Relaxed structures from a DFT study of an O vacancy near the interface of amorphous Al2O3 on amorphous SiO2

They can include metastable forms and reference structures, such as a clean host or a free molecule. Learned potentials proposed many of the starting structures, and made any amorphous part.

A periodic cell (Al52O147Si35, charge +2), relaxed in r2SCAN:
234
Lattice="11 0 0 0 11 0 0 0 24.3453" pbc="T T T"
Si 9.057 5.679 0.03
Al 5.293 1.075 0.099
Al 2.103 8.34 0.124
O 0.82 1.952 0.221
Al 10.156 2.772 0.205
Al 2.353 2.886 0.202
O 7.778 4.62 0.22
O 10.384 9.918 0.152
O 2.744 6.378 0.324
Si 6.977 7.786 0.346
O 3.866 8.836 0.306
O 4.044 2.283 0.443
Al 6.103 5.049 0.384
O 1.984 10.324 0.576
O 10.101 4.394 0.836
Al 0.461 0.271 0.888
O 9.548 1.446 1.17
O 6.026 6.712 1.214
O 9.634 6.72 1.297
Al 9.666 8.53 1.256
O 7.878 8.718 1.374
Al 3.555 10.226 1.484
O 4.994 0.28 1.714
O 1.596 7.981 1.796
O 2.562 3.591 1.87
O 5.616 4.177 1.874
Al 2.191 6.327 2.009
Al 4.239 3.091 2.078
Al 10.088 5.47 2.526
O 0.622 0.018 2.614
Al 8.473 1.342 2.555
O 0.899 5.268 2.67
O 10.381 8.909 2.752
O 7.402 10.971 2.837
Al 5.305 6.825 2.943
Al 7.214 9.233 3.014
Al 1.195 9.295 2.96
O 7.07 2.374 3.069
Al 7.006 4.183 3.121
O 5.65 8.5 3.141
O 2.986 9.932 3.124
Al 5.856 0.973 3.249
O 3.517 6.445 3.24
O 8.719 4.564 3.294
Al 1.555 3.779 3.371
O 4.429 2.195 3.599
O 9.607 1.519 3.908
Al 0.292 0.951 4.019
O 1.566 2.135 3.996
O 6.224 5.618 3.951
O 10.121 6.396 4.07
O 8.284 8.488 4.145
Al 10.117 8.112 4.356
O 2.728 4.215 4.561
O 0.967 8.549 4.556
Al 3.842 10.272 4.636
O 5.491 10.925 4.656
Al 3.203 2.409 5.026
Al 3.063 5.873 4.962
Al 9.224 5.287 5.176
O 10.753 3.578 5.259
Al 9.369 2.484 5.37
O 2.969 0.575 5.524
O 0.225 10.945 5.483
O 3.551 8.821 5.612
O 8.259 3.767 5.784
Al 6.263 6.01 5.807
O 4.46 5.812 5.912
O 8.025 6.433 5.865
Al 7.881 8.282 5.869
Al 1.851 8.366 6.029
O 7.948 10.139 6.128
Al 6.464 0.115 6.221
O 9.812 8.424 6.186
O 2.012 6.646 6.254
O 6.147 7.779 6.295
O 6.591 1.768 6.516
Al 9.658 10.533 6.452
Al 1.61 0.195 6.592
O 10.302 5.623 6.622
O 9.515 1.372 6.69
O 3.595 3.003 6.694
Al 0.018 4.085 6.936
Al 4.719 8.577 6.918
Al 7.162 3.254 7.098
O 6.154 4.675 7.058
Al 4.402 4.604 7.334
O 5.55 10.088 7.253
O 1.691 9.579 7.371
O 1.59 4.29 7.62
Al 9.836 6.979 7.636
O 1.283 1.539 7.653
Al 1.884 5.973 8.042
Al 2.545 2.856 8.237
O 10.099 10.607 8.169
Al 10.533 1.43 8.322
O 10.149 3.246 8.273
O 3.621 5.905 8.393
O 0.445 7.016 8.499
O 8.756 8.199 8.498
O 3.995 8.794 8.539
O 8.736 5.78 8.727
O 7.425 3.341 8.911
O 4.311 3.633 8.984
Al 2.438 9.442 9.041
Al 5.711 9.671 9.009
Al 8.941 9.792 9.221
Al 9.016 4.131 9.324
O 7.326 10.458 9.306
Al 7.757 7.078 9.427
O 5.066 0.182 9.723
O 6.231 7.986 9.656
Al 5.902 3.675 9.833
O 1.936 2.782 9.911
O 2.43 10.925 9.963
O 1.765 5.509 10.072
O 10.844 1.139 10.152
Al 3.8 5.351 10.167
Al 0.674 6.942 10.291
O 1.92 8.247 10.311
O 5.679 5.313 10.414
Al 6.687 0.691 10.533
Al 1.598 1.299 10.82
O 9.567 9.937 10.813
O 8.313 1.278 10.927
O 9.797 4.199 10.879
O 5.958 2.434 11.104
O 4.038 6.888 11.137
Al 4.051 10.888 11.119
Si 9.682 0.484 11.193
Al 1.523 4.01 11.235
O 7.803 6.804 11.156
O 10.323 7.337 11.226
Al 5.894 7.008 11.264
Si 2.979 8.024 11.612
O 3.327 4.187 11.662
O 3.749 9.359 11.837
O 5.84 10.943 11.955
O 3.086 1.013 12.077
O 0.973 2.438 12.191
Si 9.063 7.125 12.192
O 7.623 3.995 12.26
Si 9.202 4.322 12.393
O 0.92 5.075 12.502
Si 6.463 2.973 12.616
O 10.243 0.671 12.697
O 2.046 7.449 12.772
O 6.027 7.745 12.86
O 9.278 5.782 13.056
O 8.581 8.273 13.217
Si 10.832 2.05 13.328
O 5.313 3.87 13.319
Si 3.71 4.034 13.268
O 9.792 3.249 13.42
Si 6.102 0.253 13.527
O 6.875 1.699 13.53
Si 1.676 6.042 13.522
Si 3.234 1.118 13.717
Si 7.081 8.407 13.88
O 3.104 2.709 14.009
O 3.076 5.326 14.014
O 4.653 0.523 14.192
O 6.862 10.012 14.185
O 2.13 0.189 14.439
O 0.713 6.471 14.719
O 0.2 1.745 14.872
O 7.05 7.707 15.349
Si 1.016 0.535 15.569
O 0.092 10.286 16.013
Si 0.122 6.344 16.191
O 9.865 5.319 16.294
O 10.621 7.8 16.699
O 1.784 1.025 16.895
Si 6.951 7.67 16.955
O 1.298 5.774 17.123
Si 10.831 9.287 17.27
O 5.514 7.08 17.42
O 7.204 9.213 17.516
Si 8.948 5.272 17.626
O 7.922 6.51 17.56
O 8.369 0.96 17.718
O 8.36 3.747 17.831
O 3.113 7.783 17.884
O 1.58 3.333 18.008
Si 2.007 4.875 18.233
O 3.598 5.227 18.185
O 9.59 9.746 18.198
Si 8.114 10.381 18.23
Si 1.826 1.777 18.3
Si 4.257 6.719 18.326
O 1.053 9.326 18.314
Si 8.193 2.34 18.604
O 9.89 5.584 18.9
Si 2.446 8.839 18.885
O 3.274 1.672 19.021
O 3.449 10.087 19.081
O 6.694 2.172 19.22
O 0.773 1.016 19.341
O 1.394 5.226 19.702
O 7.444 10.668 19.713
O 4.577 6.957 19.924
Si 3.581 0.408 19.979
O 9.183 2.313 19.976
Si 10.875 5.532 20.15
Si 6.559 0.931 20.256
O 2.294 8.155 20.355
O 5.057 0.496 20.557
O 10.902 6.928 20.933
Si 0.912 0.738 20.952
Si 3.559 7.458 21.082
O 2.479 0.42 21.206
O 10.257 4.408 21.159
Si 9.97 2.861 21.273
O 0.37 2.129 21.59
O 7.07 1.541 21.663
O 0.048 10.625 21.805
O 4.241 8.611 22.012
O 3.087 6.272 22.054
Si 10.714 7.315 22.47
O 9.587 8.517 22.495
Si 9.957 10.025 22.847
O 9.203 2.546 22.854
O 8.663 10.969 22.931
Si 7.915 1.389 22.989
O 10.158 5.99 23.212
O 0.987 7.966 23.222
Si 4.774 9.314 23.331
O 4.731 10.902 23.335
O 2.328 4.115 23.377
Si 3.267 5.416 23.403
O 4.82 5.05 23.618
O 6.242 8.798 23.714
O 7.946 6.888 23.831
O 6.946 1.599 24.251

A periodic cell (Al52O147Si35, charge +2), relaxed in HSE06:
234
Lattice="11 0 0 0 11 0 0 0 24.3453" pbc="T T T"
O 3.019 6.229 0.045
Al 2.599 2.955 0.133
Al 2.306 7.964 0.135
Si 7.06 7.19 0.161
Al 5.238 0.921 0.272
O 4.061 8.671 0.384
O 1.327 1.824 0.511
Al 5.709 4.59 0.6
Al 1.077 0.022 0.715
O 4.048 2.131 0.732
O 7.397 4.123 0.983
O 9.633 5.353 1.036
O 5.978 6.34 1.083
Al 9.903 7.394 1.092
O 1.819 9.549 1.116
O 9.248 1.993 1.221
O 8.126 7.878 1.231
Al 10.911 2.089 1.537
O 2.663 4.003 1.595
O 1.592 7.217 1.645
O 5.162 10.95 1.772
Al 2.445 5.734 1.992
Al 4.432 9.374 1.982
O 5.29 4.029 2.2
O 0.302 0.437 2.287
O 10.491 8.378 2.418
Al 8.421 1.25 2.541
O 0.119 3.499 2.543
Al 3.873 3.06 2.553
O 7.587 10.707 2.623
Al 9.936 4.779 2.716
O 5.804 8.378 2.667
Al 1.379 8.664 2.651
Al 7.526 8.975 2.662
Al 5.462 6.6 2.815
Al 6.941 3.932 2.982
O 6.954 2.118 3.11
O 3.768 6.339 3.092
O 3.188 9.479 3.209
Al 5.831 0.732 3.253
O 4.335 1.71 3.633
O 8.597 4.096 3.592
O 1.506 5.391 3.598
O 6.403 5.541 3.863
O 9.958 6.095 3.879
Al 0.25 0.72 4.007
O 9.556 1.328 3.954
Al 1.216 3.635 3.97
O 8.356 8.298 4.006
O 1.554 1.861 4.246
O 3.08 3.733 4.221
Al 10.168 7.842 4.188
O 0.962 8.354 4.381
O 5.565 10.619 4.632
Al 2.966 5.637 4.668
Al 3.864 10.072 4.734
Al 3.241 2.073 5.069
Al 9.085 5.152 5.226
O 10.869 3.445 5.277
Al 9.389 2.358 5.362
O 0.24 10.676 5.431
O 3.029 0.32 5.65
O 4.357 5.568 5.717
Al 6.165 5.87 5.695
Al 7.877 8.132 5.738
O 3.529 8.634 5.679
O 7.946 6.313 5.86
Al 1.809 8.189 5.935
O 8.426 3.631 6.047
O 6.07 7.651 6.118
O 9.825 8.193 6.067
O 7.995 9.956 6.05
O 1.98 6.478 6.163
Al 6.516 10.926 6.185
O 6.651 1.594 6.445
Al 9.685 10.367 6.418
O 10.275 5.521 6.547
Al 1.577 0.015 6.602
O 9.61 1.211 6.64
O 3.519 2.848 6.677
O 6.083 4.501 6.912
Al 10.943 3.992 6.987
Al 4.715 8.417 6.952
Al 7.112 3.103 7.09
Al 4.327 4.481 7.219
O 5.607 9.914 7.233
O 1.645 9.39 7.347
O 1.269 1.384 7.645
O 1.548 4.181 7.592
Al 9.823 6.887 7.574
Al 1.877 5.888 7.908
O 10.084 10.467 8.146
Al 2.502 2.746 8.223
Al 10.53 1.294 8.299
O 10.117 3.11 8.288
O 3.613 5.851 8.278
O 0.429 6.878 8.439
O 8.756 8.11 8.455
O 3.995 8.747 8.555
O 8.698 5.684 8.658
O 7.353 3.259 8.881
O 4.266 3.588 8.923
Al 2.417 9.353 9.023
Al 5.693 9.611 9.002
Al 8.911 9.695 9.214
Al 8.958 4.038 9.283
O 7.308 10.398 9.296
Al 7.74 6.99 9.37
O 6.226 7.918 9.599
O 5.043 0.14 9.681
Al 5.839 3.641 9.789
O 1.927 2.705 9.9
O 2.401 10.854 9.937
O 1.794 5.432 10.031
O 10.819 1.044 10.129
Al 3.771 5.33 10.09
Al 0.675 6.839 10.224
O 5.652 5.291 10.33
O 1.899 8.158 10.286
Al 6.654 0.66 10.495
Al 1.56 1.233 10.808
O 9.755 4.181 10.818
O 9.519 9.883 10.807
O 8.283 1.23 10.9
O 5.907 2.425 11.071
O 4.029 6.835 11.12
O 7.794 6.762 11.101
O 10.316 7.272 11.133
Al 4.012 10.848 11.083
Si 9.644 0.428 11.177
Al 1.539 3.974 11.227
Al 5.889 6.979 11.233
O 3.324 4.166 11.637
Si 2.96 7.966 11.593
O 3.75 9.296 11.766
O 5.775 10.963 11.912
O 3.003 0.909 12.093
O 0.937 2.428 12.142
Si 9.067 7.095 12.116
O 7.573 4.01 12.164
Si 9.151 4.311 12.319
O 0.915 5.075 12.482
Si 6.417 3.003 12.563
O 10.228 0.652 12.669
O 2.041 7.435 12.785
O 6.077 7.751 12.821
O 9.263 5.761 12.996
O 8.624 8.268 13.123
Si 3.698 4.051 13.243
Si 10.789 2.056 13.267
O 9.708 3.216 13.329
O 5.304 3.932 13.281
Si 6.084 0.284 13.469
O 6.822 1.74 13.484
Si 1.629 6.039 13.541
Si 3.227 1.102 13.722
Si 7.143 8.465 13.8
O 3.137 2.699 13.951
O 3.027 5.307 14.013
O 6.94 10.077 14.042
O 4.646 0.489 14.169
O 2.147 0.284 14.586
O 0.189 1.867 14.807
O 0.675 6.483 14.759
O 7.173 7.928 15.33
Si 1.038 0.794 15.653
Si 0.022 6.699 16.21
O 0.134 10.609 16.223
O 9.823 5.638 16.484
O 10.43 8.182 16.513
O 1.753 1.494 16.904
Si 6.957 8.067 16.917
O 5.482 7.489 17.231
O 1.178 6.465 17.303
Si 10.716 9.537 17.352
O 7.144 9.635 17.461
O 1.801 3.943 17.713
O 7.877 6.953 17.664
Si 8.857 5.686 17.782
O 8.32 1.393 17.905
O 3.302 8.529 17.941
O 8.201 4.185 17.963
Si 1.878 2.423 18.189
O 9.479 10.096 18.236
Si 1.934 5.444 18.267
O 3.485 5.891 18.256
Si 4.304 7.299 18.275
Si 8.02 10.776 18.291
O 0.847 9.287 18.466
Si 8.029 2.785 18.746
O 3.284 2.128 18.939
Si 2.321 9.162 19.045
O 9.726 6.021 19.103
O 0.71 2.074 19.296
O 6.524 2.537 19.305
O 2.856 10.608 19.471
O 7.259 0.026 19.745
O 1.197 5.457 19.734
O 4.822 7.393 19.828
Si 3.364 0.988 20.082
O 8.923 2.937 20.175
Si 6.38 1.284 20.329
Si 10.773 5.979 20.304
O 2.409 8.17 20.332
O 4.865 0.854 20.6
Si 0.745 1.591 20.843
Si 3.726 7.522 21.012
O 10.881 0.257 21.094
O 10.941 7.314 21.138
O 2.303 1.394 21.27
O 10.06 5.023 21.441
Si 9.663 3.501 21.476
O 6.874 1.895 21.755
O 10.976 2.659 21.821
O 3.438 6.12 21.762
O 4.308 8.556 22.104
O 9.848 9.237 22.291
Si 10.158 10.791 22.47
Si 10.951 8.055 22.561
O 8.849 0.707 22.795
O 1.469 8.354 23.017
Si 7.737 1.791 23.082
O 8.68 3.461 23.058
O 2.485 3.976 23.114
Si 3.454 5.259 23.124
Si 4.98 9.124 23.405
O 5.074 10.7 23.415
O 4.946 4.681 23.455
O 7.809 6.017 23.645
O 6.41 8.358 23.657
O 10.334 7.266 23.826
O 0.052 10.911 23.759
O 6.779 1.7 24.337
Si 8.509 4.706 24.313

A periodic cell (Al52O147Si35, charge +1, net moment 1 μB), relaxed in HSE06:
234
Lattice="11 0 0 0 11 0 0 0 24.3453" pbc="T T T"
O 2.987 6.204 0.147
Al 5.274 0.948 0.227
Al 2.579 2.946 0.159
Al 2.31 7.998 0.199
Si 8.863 5.138 0.288
Si 7.101 7.443 0.278
O 1.267 1.836 0.419
O 4.067 8.668 0.423
Al 0.994 0.035 0.64
Al 5.986 4.784 0.57
O 4.08 2.16 0.713
O 7.652 4.374 1.124
O 1.834 9.622 1.09
O 9.227 1.893 1.179
O 6.039 6.521 1.161
Al 9.92 7.699 1.244
O 8.125 8.21 1.327
Al 10.863 2.134 1.483
O 9.735 5.886 1.512
O 2.696 3.969 1.674
O 5.175 0.049 1.798
O 1.664 7.329 1.754
Al 2.437 5.754 1.97
Al 4.42 9.477 1.987
O 5.445 4.15 2.12
O 0.304 0.479 2.248
Al 4.09 3.069 2.325
O 0.077 3.496 2.524
Al 8.436 1.324 2.567
O 10.549 8.643 2.556
Al 1.438 8.808 2.702
O 5.736 8.464 2.773
Al 7.446 9.111 2.799
O 7.509 10.844 2.779
Al 5.423 6.647 2.876
Al 7.151 4.101 2.983
Al 10.351 5.092 3.001
O 7.029 2.279 3.147
O 3.722 6.298 3.163
O 3.175 9.605 3.22
Al 5.887 0.859 3.284
O 1.283 5.376 3.443
O 4.402 1.933 3.646
O 8.797 4.31 3.687
Al 1.232 3.579 3.922
O 6.445 5.639 3.919
Al 0.262 0.766 3.963
O 9.576 1.389 3.965
O 8.347 8.429 4.09
O 1.619 1.846 4.171
O 10.02 6.342 4.18
Al 10.203 8.062 4.303
O 1.029 8.469 4.443
O 2.898 3.889 4.482
Al 2.926 5.669 4.747
O 5.542 10.756 4.666
Al 3.865 10.159 4.754
Al 3.256 2.191 5.081
O 10.943 3.448 5.301
Al 9.081 5.277 5.306
Al 9.416 2.449 5.351
O 0.235 10.765 5.429
O 3.046 0.412 5.666
Al 6.176 5.955 5.746
O 3.543 8.706 5.685
O 4.369 5.659 5.763
Al 7.88 8.233 5.814
O 7.964 6.422 6.016
Al 1.839 8.251 5.973
O 8.449 3.704 6.086
O 6.071 7.744 6.124
O 9.844 8.363 6.143
O 7.972 10.054 6.121
Al 6.493 0.02 6.225
O 1.966 6.524 6.165
Al 9.682 10.447 6.431
O 6.63 1.679 6.504
Al 1.582 0.084 6.588
O 9.608 1.293 6.649
O 10.299 5.542 6.634
O 3.589 2.869 6.741
Al 10.979 4.005 6.999
O 6.1 4.582 6.961
Al 4.717 8.484 6.958
Al 7.133 3.18 7.119
Al 4.341 4.535 7.244
O 5.584 9.988 7.257
O 1.657 9.459 7.357
O 1.579 4.214 7.612
Al 9.827 6.928 7.612
O 1.277 1.435 7.655
Al 1.873 5.922 7.927
Al 2.525 2.779 8.237
O 10.079 10.537 8.16
Al 10.535 1.347 8.305
O 10.148 3.154 8.324
O 3.605 5.895 8.301
O 0.449 6.942 8.462
O 8.757 8.149 8.478
O 3.993 8.774 8.567
O 8.731 5.725 8.715
O 7.372 3.314 8.914
O 4.273 3.653 8.978
Al 2.412 9.381 9.031
Al 5.695 9.637 9.013
Al 8.915 9.739 9.211
Al 8.984 4.074 9.312
O 7.306 10.415 9.313
Al 7.752 7.024 9.39
O 6.226 7.935 9.594
O 5.048 0.16 9.702
Al 5.858 3.669 9.824
O 1.937 2.724 9.91
O 1.784 5.45 10.05
O 2.408 10.87 9.951
O 10.834 1.071 10.139
Al 3.771 5.335 10.097
Al 0.679 6.866 10.247
O 1.894 8.193 10.307
O 5.658 5.314 10.369
Al 6.661 0.674 10.513
Al 1.575 1.25 10.811
O 9.531 9.902 10.803
O 8.294 1.25 10.886
O 9.762 4.181 10.857
O 5.929 2.432 11.092
O 7.79 6.776 11.116
O 4.016 6.859 11.108
Al 4.02 10.851 11.093
Si 9.654 0.448 11.169
Al 1.544 3.975 11.233
Al 5.875 6.989 11.213
O 10.317 7.284 11.16
Si 2.953 7.982 11.609
O 3.331 4.171 11.652
O 3.723 9.321 11.811
O 5.799 10.948 11.928
O 3.056 0.97 12.06
Si 9.06 7.102 12.133
O 0.947 2.413 12.163
O 7.59 4.001 12.224
Si 9.169 4.314 12.361
O 0.919 5.056 12.486
Si 6.435 2.985 12.595
O 10.205 0.657 12.67
O 2.035 7.42 12.79
O 6.031 7.777 12.776
O 9.263 5.773 13.018
O 8.589 8.273 13.13
Si 10.794 2.038 13.287
O 5.306 3.894 13.31
Si 3.701 4.037 13.256
O 9.748 3.231 13.375
Si 6.088 0.263 13.491
O 6.846 1.711 13.5
Si 1.638 6.016 13.542
Si 3.231 1.107 13.695
Si 7.094 8.433 13.789
O 3.117 2.696 13.968
O 3.046 5.305 14.017
O 6.899 10.037 14.094
O 4.646 0.505 14.171
O 2.123 0.22 14.444
O 0.665 6.401 14.748
O 0.16 1.766 14.822
O 7.055 7.761 15.254
Si 1.063 0.671 15.587
Si 10.986 6.564 16.192
O 0.239 10.44 16.174
O 10.367 8.046 16.413
O 9.805 5.483 16.456
O 1.86 1.381 16.77
Si 6.871 7.878 16.848
O 5.401 7.318 17.222
O 1.143 6.344 17.283
Si 10.689 9.381 17.265
O 7.086 9.451 17.31
O 8.168 1.22 17.643
O 1.76 3.819 17.609
O 7.802 6.766 17.566
Si 8.83 5.545 17.757
O 8.18 4.04 17.939
O 3.211 8.356 17.915
Si 1.893 2.297 18.074
O 9.433 9.993 18.055
Si 7.955 10.618 18.092
Si 1.863 5.29 18.246
O 3.416 5.742 18.3
Si 4.229 7.151 18.283
O 0.724 9.021 18.44
Si 7.985 2.564 18.603
O 3.297 2.051 18.84
O 9.709 6.04 19.03
Si 2.219 9.029 18.984
O 0.727 1.852 19.127
O 6.492 2.322 19.216
O 2.649 10.547 19.206
O 7.245 10.802 19.554
O 1.091 5.236 19.684
O 4.748 7.313 19.828
Si 3.308 0.828 19.9
O 8.983 2.516 19.91
Si 6.314 1 20.157
O 4.803 0.482 20.282
Si 10.666 5.741 20.295
O 2.373 8.168 20.358
Si 0.742 1.46 20.708
O 10.823 0.179 21.026
Si 3.69 7.513 21.041
O 2.304 1.226 21.132
O 9.746 4.741 21.18
Si 9.552 3.168 21.285
O 0.014 6.862 21.37
O 0.05 2.622 21.584
O 6.658 1.408 21.656
O 3.42 6.14 21.842
O 4.346 8.543 22.097
O 10.011 9.036 22.064
Si 10.112 10.603 22.369
O 8.592 2.869 22.569
Si 0.044 7.904 22.586
O 8.662 0.231 22.713
Si 7.705 1.52 22.861
O 1.566 8.243 23.008
O 2.597 3.972 23.157
Si 3.515 5.286 23.203
Si 4.926 9.17 23.415
O 4.858 10.743 23.43
O 5.047 4.834 23.522
O 6.41 8.54 23.714
O 10.983 10.784 23.686
O 7.94 6.283 23.862
O 10.403 7.428 23.999
O 6.81 1.632 24.201

A periodic cell (Al52O147Si35, charge +1, net moment 1 μB), relaxed in HSE06:
234
Lattice="11 0 0 0 11 0 0 0 24.3453" pbc="T T T"
Al 2.425 8.351 0.048
Al 5.333 0.99 0.132
Al 2.489 2.897 0.148
O 2.852 6.335 0.212
Si 7.082 7.416 0.253
O 1.04 1.889 0.363
Si 8.806 5.151 0.356
O 4.226 8.666 0.35
O 4.046 2.145 0.512
Al 5.944 4.79 0.572
O 2.455 10.243 0.597
Al 0.969 0.118 0.743
Al 10.526 2.597 0.917
O 9.273 1.541 1.142
O 7.616 4.302 1.086
O 6.038 6.512 1.169
Al 9.842 7.74 1.206
O 8.076 8.261 1.26
O 9.56 5.968 1.558
Al 3.889 9.928 1.65
O 5.126 0.184 1.74
O 1.869 7.978 1.7
O 2.607 3.679 1.771
Al 2.357 6.293 1.953
O 5.418 4.079 2.072
Al 4.14 2.928 2.188
O 10.891 3.567 2.267
O 0.633 10.828 2.486
Al 8.442 1.253 2.602
O 10.511 8.488 2.586
Al 7.377 9.078 2.833
O 7.458 10.82 2.802
O 1.132 5.506 2.925
Al 5.396 6.76 2.915
O 5.753 8.458 2.889
Al 1.259 9.146 2.893
Al 7.084 4.094 3.019
Al 10.273 5.132 2.972
O 7.042 2.259 3.132
Al 1.484 3.687 3.2
O 3.654 6.409 3.197
O 3.062 9.835 3.195
Al 5.878 0.85 3.282
O 4.374 1.977 3.636
O 8.733 4.364 3.638
Al 0.323 0.819 3.917
O 9.621 1.371 3.917
O 1.599 2.003 3.876
O 6.339 5.601 3.91
O 8.357 8.381 4.079
O 10.113 6.259 4.283
Al 10.167 7.984 4.334
O 2.728 4.064 4.431
O 0.96 8.51 4.524
Al 3.83 10.266 4.712
O 5.511 10.817 4.691
Al 3.014 5.74 4.823
Al 3.121 2.334 4.996
O 10.831 3.412 5.334
Al 9.116 5.182 5.337
Al 9.41 2.391 5.368
O 0.232 10.86 5.437
O 2.941 0.529 5.582
O 3.534 8.79 5.643
O 4.405 5.687 5.822
Al 6.208 5.931 5.76
Al 7.872 8.207 5.802
O 8.351 3.64 6.016
O 7.975 6.378 5.973
Al 1.847 8.304 5.998
O 6.084 7.724 6.148
O 7.957 10.039 6.089
Al 6.486 0.02 6.234
O 1.988 6.568 6.158
O 9.81 8.341 6.168
Al 9.668 10.432 6.43
Al 1.563 0.132 6.595
O 6.562 1.659 6.59
O 9.519 1.25 6.682
O 3.516 2.95 6.676
O 10.271 5.5 6.713
Al 4.716 8.51 6.911
Al 10.975 3.953 6.988
O 6.099 4.58 7.003
Al 7.111 3.158 7.143
Al 4.343 4.532 7.276
O 5.59 9.982 7.266
O 1.665 9.506 7.363
Al 9.807 6.913 7.635
O 1.249 1.462 7.676
O 1.542 4.227 7.654
Al 1.844 5.927 7.918
Al 2.508 2.804 8.236
O 10.085 10.508 8.164
Al 10.498 1.331 8.316
O 10.112 3.127 8.328
O 3.566 5.864 8.333
O 0.448 6.969 8.466
O 8.744 8.133 8.507
O 3.98 8.748 8.531
O 8.704 5.716 8.745
O 7.365 3.304 8.939
O 4.266 3.603 8.959
Al 2.42 9.388 9.029
Al 5.694 9.61 9.014
Al 8.918 9.725 9.223
Al 8.978 4.063 9.324
O 7.306 10.394 9.325
Al 7.734 7.015 9.418
O 6.208 7.923 9.629
O 5.043 0.122 9.716
Al 5.839 3.651 9.827
O 1.926 2.732 9.921
O 2.412 10.871 9.96
Al 3.737 5.336 10.128
O 1.754 5.461 10.107
O 10.823 1.055 10.152
Al 0.668 6.887 10.251
O 1.891 8.208 10.312
O 5.621 5.293 10.386
Al 6.657 0.649 10.518
Al 1.569 1.25 10.808
O 9.53 9.885 10.819
O 8.285 1.226 10.912
O 9.771 4.169 10.869
O 5.917 2.41 11.096
O 7.773 6.759 11.144
O 4.002 6.862 11.127
Al 4.015 10.84 11.109
Si 9.65 0.43 11.189
Al 5.858 6.973 11.239
O 10.305 7.27 11.179
Al 1.518 3.971 11.251
Si 2.936 7.983 11.62
O 3.317 4.163 11.661
O 3.702 9.321 11.847
O 5.795 10.931 11.942
O 3.057 0.97 12.071
O 0.938 2.395 12.171
O 7.589 3.983 12.22
Si 9.048 7.085 12.153
Si 9.167 4.298 12.368
Si 6.433 2.967 12.592
O 0.912 5.005 12.552
O 10.202 0.64 12.692
O 2.006 7.4 12.782
O 6.018 7.755 12.81
O 9.257 5.754 13.036
O 8.578 8.252 13.158
Si 10.79 2.028 13.296
O 5.305 3.877 13.308
Si 3.702 4.03 13.259
O 9.732 3.209 13.385
Si 6.084 0.253 13.501
O 6.846 1.699 13.508
Si 1.649 5.999 13.556
Si 3.231 1.107 13.703
Si 7.083 8.419 13.813
O 3.112 2.695 13.982
O 3.07 5.31 14.023
O 6.888 10.025 14.115
O 4.644 0.505 14.185
O 2.127 0.218 14.462
O 0.174 1.78 14.835
O 0.707 6.404 14.782
O 7.049 7.761 15.291
Si 1.053 0.663 15.589
O 0.191 10.437 16.139
Si 0.026 6.541 16.219
O 9.837 5.466 16.463
O 10.412 8.02 16.462
O 1.837 1.318 16.818
Si 6.893 7.859 16.886
O 1.166 6.283 17.323
O 5.444 7.261 17.29
Si 10.712 9.385 17.266
O 7.103 9.432 17.365
O 7.851 6.757 17.588
O 8.235 1.198 17.674
O 1.693 3.732 17.72
Si 8.871 5.531 17.765
O 8.238 4.021 17.947
O 3.232 8.273 17.919
Si 1.877 2.201 18.142
O 9.46 9.959 18.095
Si 7.99 10.598 18.129
Si 1.878 5.226 18.286
O 3.442 5.649 18.298
Si 4.244 7.069 18.311
O 0.79 9.105 18.42
Si 8.048 2.553 18.613
O 3.304 2.006 18.885
O 9.748 6.003 19.048
Si 2.272 9.004 18.977
O 0.757 1.656 19.211
O 6.544 2.329 19.201
O 2.812 10.477 19.255
O 7.292 10.813 19.595
O 1.139 5.233 19.743
O 9.034 2.516 19.945
O 4.719 7.225 19.873
Si 3.381 0.793 19.953
Si 6.386 1.038 20.181
Si 10.703 5.739 20.316
O 2.345 8.125 20.342
O 4.882 0.538 20.375
Si 0.812 1.368 20.814
Si 3.654 7.508 21.061
O 2.382 1.161 21.203
O 9.809 4.735 21.228
O 10.925 0.135 21.336
Si 9.65 3.158 21.3
O 0.013 6.895 21.361
O 6.791 1.538 21.638
O 0.156 2.627 21.58
O 3.326 6.196 21.939
O 4.293 8.609 22.059
O 9.896 8.983 22.174
Si 0.006 7.885 22.614
Si 10.081 10.518 22.582
O 8.786 2.839 22.664
O 8.648 0.22 22.81
Si 7.768 1.561 22.897
O 1.501 8.375 22.964
O 2.401 4.078 23.282
Si 3.374 5.355 23.306
Si 5.057 9.152 23.334
O 5.142 10.721 23.355
O 6.476 8.386 23.507
O 4.89 4.864 23.606
O 7.928 6.23 23.842
O 10.463 7.304 24.028
O 10.823 10.525 24.004
O 6.835 1.775 24.19
